Relaxed structures: P4/mmm TaRu(110) on Fm-3m Cu(100)

3 cells of TaRu(110) on 7 of Cu(100), with [1-1-1] along [01-3]; the film is strained by +4.0% and −1.7% in the plane and −1.8% along its normal. The learned potential PET-MAD placed the film on the substrate, for up to three pairs of terminations. DFT then relaxed up to 6 Å on each side of the interface, with the rest of the substrate held and the rest of the film rigid, and the same atoms of each slab alone.

The interface (49 Cu, 18 Ru and 18 Ta atoms), relaxed in r2SCAN+rVV10:
85
Lattice="2.5239 5.0479 0 -7.5718 2.5239 0 0 0 38.4" pbc="T T F"
Cu -5.048 2.523 7.482
Cu -2.524 2.523 7.482
Cu 0 2.523 7.482
Cu -5.048 5.047 7.482
Cu -2.524 5.047 7.482
Cu 0 5.047 7.482
Cu 2.524 5.047 7.482
Cu -1.263 1.261 9.2
Cu -6.311 3.785 9.2
Cu -3.787 3.784 9.2
Cu -1.263 3.784 9.2
Cu 1.261 3.785 9.2
Cu -3.787 6.308 9.2
Cu -1.263 6.308 9.2
Cu 0.001 0.001 10.978
Cu -5.047 2.525 10.978
Cu -2.523 2.525 10.978
Cu 0.001 2.525 10.978
Cu -5.047 5.049 10.978
Cu -2.523 5.049 10.978
Cu 0.001 5.049 10.978
Cu -3.786 1.262 12.732
Cu -1.262 1.262 12.732
Cu -6.31 3.786 12.732
Cu -3.786 3.786 12.732
Cu -1.262 3.786 12.732
Cu 1.262 3.786 12.732
Cu -3.786 6.31 12.732
Cu -0.005 0.002 14.531
Cu -5.06 2.535 14.51
Cu -2.522 2.516 14.509
Cu 0.001 2.514 14.507
Cu -2.505 5.049 14.507
Cu 0.009 5.039 14.521
Cu -5.058 5.059 14.502
Cu -3.799 3.812 16.224
Cu -3.784 1.27 16.285
Cu -1.267 1.27 16.313
Cu 1.257 3.739 16.323
Cu -6.339 3.81 16.32
Cu -1.226 3.76 16.287
Cu -3.765 6.304 16.275
Cu -5.078 2.578 18.046
Cu -2.639 2.626 18.022
Cu -2.45 5.014 18.012
Cu -5.044 7.474 18.024
Cu -4.968 5.011 18.107
Cu 0.07 5.087 18.07
Cu -0.12 2.481 18.268
Ta -2.069 1.666 20.244
Ta 1.407 3.441 20.217
Ta -2.94 6.251 20.166
Ru -7.143 3.209 20.32
Ru -4.069 3.775 20.261
Ru -1.031 4.405 20.252
Ru -3.937 1.503 22.341
Ta -5.65 3.5 22.318
Ta -2.436 3.941 22.341
Ru -0.092 2.624 22.407
Ta 0.998 5.216 22.394
Ru -4.424 5.962 22.363
Ta -1.986 1.91 24.456
Ru -7.195 3.084 24.516
Ta 1.381 3.198 24.485
Ru -4.089 3.792 24.518
Ru -0.943 4.549 24.537
Ta -2.848 6.303 24.491
Ru -3.667 1.708 26.633
Ru -0.301 2.55 26.633
Ru -4.508 5.915 26.633
Ta -5.767 3.391 26.662
Ta -2.402 4.232 26.662
Ta 0.963 5.073 26.662
Ru 0.118 0.443 28.719
Ru -4.089 3.808 28.719
Ru -0.723 4.649 28.719
Ta -1.979 2.129 28.836
Ta 1.386 2.97 28.836
Ta -2.82 6.335 28.836
Ru -3.652 1.71 30.781
Ru -0.287 2.551 30.781
Ru -4.493 5.916 30.781
Ta -5.762 3.391 30.948
Ta -2.397 4.232 30.948
Ta 0.968 5.073 30.948

The strained slab of P4/mmm TaRu(110) alone (18 Ru and 18 Ta atoms), relaxed in r2SCAN+rVV10:
36
Lattice="2.5239 5.0479 0 -7.5718 2.5239 0 0 0 24" pbc="T T F"
Ta -2.856 6.263 6.626
Ta -2.033 1.891 6.689
Ta 1.297 3.174 6.704
Ru -7.246 3.069 6.844
Ru -4.044 3.709 6.834
Ru -0.877 4.596 6.855
Ta -5.695 3.449 8.778
Ta -2.45 3.993 8.812
Ta 0.999 5.275 8.836
Ru -4.481 5.941 8.825
Ru -3.96 1.516 8.873
Ru -0.063 2.66 8.877
Ta -2.02 1.958 10.954
Ru -7.231 3.103 10.976
Ta 1.365 3.2 10.961
Ru -4.133 3.8 10.998
Ru -0.944 4.569 11.015
Ta -2.896 6.307 10.971
Ru -3.699 1.726 13.114
Ru -0.334 2.567 13.114
Ta -5.8 3.409 13.143
Ta -2.435 4.25 13.143
Ta 0.931 5.091 13.143
Ru -4.54 5.933 13.114
Ru 0.085 0.461 15.199
Ru -4.121 3.826 15.199
Ru -0.756 4.667 15.199
Ta -2.012 2.147 15.317
Ta 1.354 2.988 15.317
Ta -2.853 6.353 15.317
Ru -3.684 1.728 17.262
Ru -0.319 2.569 17.262
Ru -4.526 5.934 17.262
Ta -5.795 3.409 17.428
Ta -2.43 4.25 17.428
Ta 0.936 5.091 17.428
